Relaxed crystal structures

AgBiBr4 (P2/m), relaxed in r2SCAN+rVV10:
{"group": "P2/m", "cell": {"a": 6.743, "b": 4.128, "c": 7.175, "beta": 111.14}, "sites": [["Ag", "1a", 0, 0, 0], ["Bi", "1f", 0, 0.5, 0.5], ["Br", "2m", 0.2732, 0, 0.7449], ["Br", "2n", 0.2419, 0.5, 0.2474]]}

Ba2Sr2Bi2O (I4/mmm), relaxed in r2SCAN+rVV10:
{"group": "I4/mmm", "cell": {"a": 5.103, "c": 18.11}, "sites": [["Ba", "4e", 0, 0, 0.1662], ["Sr", "4c", 0, 0.5, 0], ["Bi", "4e", 0, 0, 0.3664], ["O", "2a", 0, 0, 0]]}

Sr4Bi2O (I4/mmm), relaxed in r2SCAN+rVV10:
{"group": "I4/mmm", "cell": {"a": 5.001, "c": 17.441}, "sites": [["Sr", "4e", 0, 0, 0.167], ["Sr", "4c", 0, 0.5, 0], ["Bi", "4e", 0, 0, 0.3609], ["O", "2a", 0, 0, 0]]}

Ba4BiSbO (I4mm), relaxed in r2SCAN+rVV10:
{"group": "I4mm", "cell": {"a": 5.237, "c": 18.701}, "sites": [["Ba", "2a", 0, 0, 0], ["Ba", "2a", 0, 0, 0.3462], ["Ba", "4b", 0, 0.5, 0.1625], ["Bi", "2a", 0, 0, 0.8028], ["Sb", "2a", 0, 0, 0.5291], ["O", "2a", 0, 0, 0.1426]]}

Ba4Bi2O (I4/mmm), relaxed in r2SCAN+rVV10:
{"group": "I4/mmm", "cell": {"a": 5.285, "c": 18.475}, "sites": [["Ba", "4e", 0, 0, 0.1693], ["Ba", "4c", 0, 0.5, 0], ["Bi", "4e", 0, 0, 0.3615], ["O", "2a", 0, 0, 0]]}
